Relaxed point defects in B12SiC2 (Cm)

Each is one defect in a periodic cell, named by the atoms that it adds and removes. Nearby atoms may have rearranged, and its site needn't be the most stable one. Unless it was free, the lattice is the bulk crystal's, which may come from another functional.

B in place of one Si atom (B253C42Si20, charge -1), loosely relaxed in r2SCAN:
315
Lattice="-0.313 0 -14.128 -10.4792 -8.5473 -4.7096 -10.4792 8.5473 -4.7096" pbc="T T T"
B -18.85 -0.965 -21.955
B -18.85 0.966 -21.956
B -16.742 -2.851 -20.709
B -16.742 2.851 -20.709
B -14.983 -2.848 -20.61
B -19.487 0.001 -20.55
B -14.983 2.849 -20.61
C -16.007 0.001 -20.293
B -12.894 -2.852 -19.73
B -17.35 0.001 -19.737
B -12.894 2.853 -19.73
C -14.228 -2.848 -19.148
C -18.67 0 -19.13
C -14.228 2.848 -19.148
Si -13.21 -5.7 -19.005
Si -17.654 -2.851 -19.003
Si -13.212 0 -19.006
Si -17.654 2.85 -19.003
Si -13.211 5.7 -19.005
B -10.791 -2.853 -18.834
B -15.241 0 -18.832
B -10.791 2.852 -18.834
B -9.884 -1.346 -18.251
B -9.884 1.346 -18.251
B -9.916 -7.053 -18.197
B -9.885 -4.358 -18.244
B -14.334 -4.195 -18.249
B -14.334 -1.504 -18.247
B -18.772 -1.345 -18.245
B -18.773 1.345 -18.245
B -14.334 1.504 -18.247
B -14.334 4.195 -18.249
B -9.886 4.358 -18.244
B -9.916 7.053 -18.196
B -11.339 -3.772 -17.375
B -11.337 -1.929 -17.379
B -15.785 -0.921 -17.374
B -15.784 0.921 -17.374
B -11.338 1.928 -17.379
B -11.338 3.771 -17.375
B -11.366 -7.639 -17.305
B -12.791 -6.666 -17.286
B -12.785 -4.729 -17.292
B -8.337 -3.819 -17.291
B -17.226 -1.881 -17.288
B -8.334 -1.878 -17.296
B -12.782 -0.97 -17.291
B -12.781 0.971 -17.291
B -17.227 1.881 -17.288
B -8.334 1.879 -17.296
B -8.337 3.819 -17.29
B -12.785 4.729 -17.292
B -12.791 6.667 -17.286
B -11.368 7.639 -17.305
B -9.844 -4.33 -16.469
B -14.292 -4.222 -16.476
B -14.291 -1.478 -16.473
B -18.738 -1.369 -16.478
B -9.843 -1.37 -16.477
B -18.738 1.37 -16.478
B -9.843 1.371 -16.478
B -14.291 1.479 -16.473
B -14.292 4.222 -16.476
B -9.844 4.33 -16.469
B -9.889 -7.088 -16.413
B -9.889 7.089 -16.412
B -10.707 -2.847 -16.002
B -15.154 0 -15.998
B -6.261 0 -16.01
B -10.707 2.848 -16.003
B -13.397 -5.701 -15.898
B -8.948 -2.848 -15.901
B -13.394 0 -15.899
B -4.501 0 -15.904
B -8.948 2.848 -15.901
B -13.397 5.702 -15.899
C -9.967 -5.685 -15.574
C -14.422 -2.849 -15.588
C -5.524 -2.846 -15.592
C -18.861 0.001 -15.589
C -9.971 0.001 -15.59
C -5.524 2.848 -15.592
C -14.422 2.851 -15.588
C -9.967 5.687 -15.575
B -20.209 0.001 -15.05
B -11.3 -5.736 -15.009
B -15.759 -2.848 -15.023
B -6.859 -2.849 -15.021
B -11.306 0.001 -15.021
B -2.412 0.001 -15.003
B -15.759 2.85 -15.023
B -6.859 2.851 -15.021
B -11.3 5.737 -15.01
C -12.637 -5.714 -14.447
C -17.092 -2.846 -14.434
C -8.194 -2.849 -14.438
C -12.64 0 -14.436
C -3.754 0 -14.438
C -17.092 2.846 -14.435
C -8.194 2.849 -14.438
C -12.637 5.714 -14.448
Si -11.627 -2.859 -14.299
Si -16.074 0 -14.29
Si -7.176 0 -14.302
Si -11.627 2.859 -14.299
B -9.201 -5.696 -14.123
B -13.654 -2.854 -14.126
B -4.762 -2.85 -14.126
B -18.104 0 -14.122
B -9.207 0 -14.125
B -0.334 -0.001 -14.072
B -4.762 2.849 -14.126
B -13.654 2.854 -14.126
B -9.201 5.696 -14.123
B -12.747 -4.374 -13.544
B -8.3 -4.194 -13.536
B -17.198 -1.502 -13.532
B -8.3 -1.504 -13.54
B -12.747 -1.348 -13.539
B -3.858 -1.346 -13.539
B -12.747 1.349 -13.539
B -3.858 1.347 -13.539
B -17.198 1.503 -13.533
B -8.3 1.504 -13.54
B -8.3 4.195 -13.536
B -12.747 4.374 -13.544
B -11.186 -7.628 -12.694
B -9.759 -6.635 -12.689
B -9.752 -4.784 -12.668
B -14.197 -3.776 -12.671
B -5.309 -3.77 -12.668
B -14.2 -1.933 -12.666
B -5.308 -1.929 -12.67
B -18.651 -0.918 -12.661
B -9.754 -0.922 -12.668
B -18.649 0.918 -12.661
B -9.753 0.922 -12.668
B -14.201 1.932 -12.666
B -5.31 1.929 -12.67
B -14.196 3.775 -12.671
B -5.308 3.77 -12.668
B -9.754 4.784 -12.668
B -9.758 6.635 -12.689
B -11.187 7.628 -12.694
B -6.75 -4.728 -12.578
B -11.196 -3.824 -12.586
B -11.198 -1.881 -12.584
B -15.648 -0.972 -12.576
B -6.751 -0.97 -12.585
B -15.647 0.973 -12.576
B -6.75 0.97 -12.585
B -11.198 1.882 -12.585
B -11.195 3.825 -12.585
B -6.751 4.728 -12.579
B -12.703 -4.335 -11.771
B -8.262 -4.225 -11.764
B -17.16 -1.478 -11.757
B -8.257 -1.478 -11.766
B -12.706 -1.374 -11.765
B -3.815 -1.369 -11.767
B -12.706 1.375 -11.766
B -3.816 1.37 -11.767
B -17.16 1.479 -11.757
B -8.257 1.479 -11.766
B -8.262 4.225 -11.764
B -12.703 4.336 -11.771
B -9.13 -5.708 -11.298
B -13.569 -2.855 -11.293
B -4.677 -2.848 -11.296
B -18.029 0 -11.273
B -9.12 0 -11.293
B -4.678 2.849 -11.296
B -13.569 2.855 -11.293
B -9.13 5.709 -11.298
B -7.367 -5.701 -11.189
B -11.809 -2.854 -11.193
B -16.263 0.001 -11.184
B -7.358 0.001 -11.193
B -11.809 2.855 -11.193
B -7.367 5.701 -11.189
B -0.349 0.001 -11.09
C -12.815 -5.714 -10.898
C -17.291 -2.852 -10.873
C -8.385 -2.849 -10.879
C -12.835 0.001 -10.879
C -3.913 0.001 -10.882
C -17.291 2.853 -10.873
C -8.385 2.851 -10.879
C -12.815 5.715 -10.898
B -9.721 -2.852 -10.313
B -14.172 0.001 -10.311
B -5.239 0.001 -10.296
B -9.721 2.854 -10.313
C -11.055 -2.852 -9.729
C -15.506 0 -9.724
C -6.592 0 -9.739
C -11.055 2.852 -9.729
Si -10.036 -5.704 -9.586
Si -5.587 -2.85 -9.591
Si -14.492 -2.848 -9.589
Si -18.951 0 -9.552
Si -10.038 0 -9.589
Si -14.492 2.848 -9.589
Si -5.587 2.85 -9.591
Si -10.036 5.704 -9.586
B -3.072 -0.001 -9.459
B -1.239 -0.001 -9.496
B -12.065 -5.705 -9.422
B -16.522 -2.847 -9.411
B -7.618 -2.85 -9.416
B -12.068 0 -9.417
B -16.522 2.846 -9.411
B -7.618 2.849 -9.416
B -12.065 5.705 -9.422
B -2.195 -1.441 -8.889
B -2.194 1.44 -8.889
B -11.16 -7.208 -8.834
B -15.607 -4.355 -8.831
B -6.713 -4.353 -8.829
B -11.158 -4.198 -8.83
B -11.16 -1.506 -8.831
B -15.617 -1.345 -8.825
B -6.706 -1.343 -8.835
B -15.617 1.345 -8.825
B -6.706 1.343 -8.835
B -11.16 1.506 -8.831
B -11.159 4.198 -8.83
B -15.606 4.355 -8.831
B -6.713 4.354 -8.829
B -11.16 7.208 -8.834
B -12.612 -6.624 -7.962
B -12.613 -4.781 -7.964
B -8.164 -3.769 -7.957
B -8.159 -1.926 -7.962
B -12.614 -0.921 -7.959
B -3.682 -0.916 -7.997
B -12.613 0.921 -7.959
B -3.681 0.916 -7.997
B -8.16 1.925 -7.961
B -8.163 3.768 -7.957
B -12.614 4.78 -7.964
B -12.611 6.624 -7.962
B -9.612 -6.672 -7.87
B -9.608 -4.73 -7.868
B -14.058 -3.819 -7.875
B -5.162 -3.82 -7.877
B -17.076 -1.925 -7.945
B -14.06 -1.878 -7.873
B -5.141 -1.873 -7.887
B -9.608 -0.97 -7.875
B -9.607 0.971 -7.874
B -17.077 1.924 -7.945
B -14.06 1.878 -7.874
B -5.141 1.873 -7.887
B -14.057 3.82 -7.874
B -5.162 3.82 -7.876
B -9.608 4.731 -7.869
B -9.611 6.672 -7.869
B -11.119 -7.181 -7.051
B -15.565 -4.327 -7.058
B -6.67 -4.326 -7.056
B -11.119 -4.224 -7.056
B -11.118 -1.479 -7.057
B -2.194 -1.462 -7.1
B -15.569 -1.369 -7.054
B -6.658 -1.369 -7.064
B -15.569 1.37 -7.054
B -6.658 1.37 -7.064
B -11.118 1.48 -7.057
B -2.194 1.463 -7.101
B -11.119 4.225 -7.056
B -15.565 4.328 -7.057
B -6.67 4.326 -7.055
B -11.119 7.182 -7.051
B -11.986 -5.701 -6.586
B -7.527 -2.844 -6.585
B -11.981 0 -6.583
B -3.07 0.001 -6.618
B -7.527 2.844 -6.585
B -11.986 5.701 -6.585
B -10.225 -5.704 -6.474
B -5.764 -2.845 -6.488
B -10.221 0.001 -6.483
B -1.314 0.001 -6.53
B -5.765 2.846 -6.488
B -10.225 5.705 -6.474
C -11.245 -2.85 -6.17
C -6.791 0.001 -6.176
C -11.245 2.852 -6.17
B -8.148 -5.71 -5.588
B -3.672 -2.833 -5.62
B -8.126 0.001 -5.607
B -3.672 2.834 -5.62
B -8.148 5.712 -5.587
C -9.481 -5.716 -4.999
C -5.007 -2.851 -5.026
C -9.462 0 -5.023
C -0.576 0 -5.037
C -5.007 2.851 -5.026
C -9.481 5.716 -4.999
Si -8.449 -2.853 -4.88
Si -3.989 0 -4.9
Si -8.449 2.853 -4.88
B -6.024 0 -4.714
B -5.116 -1.502 -4.129
B -5.116 1.502 -4.129
B -6.575 -0.922 -3.258
B -6.574 0.922 -3.258
B -6.581 -4.777 -3.247
B -3.574 -0.966 -3.172
B -3.574 0.966 -3.171
B -6.582 4.776 -3.247
B -5.081 -1.477 -2.354
B -5.081 1.477 -2.354
C -0.765 0.001 -1.44
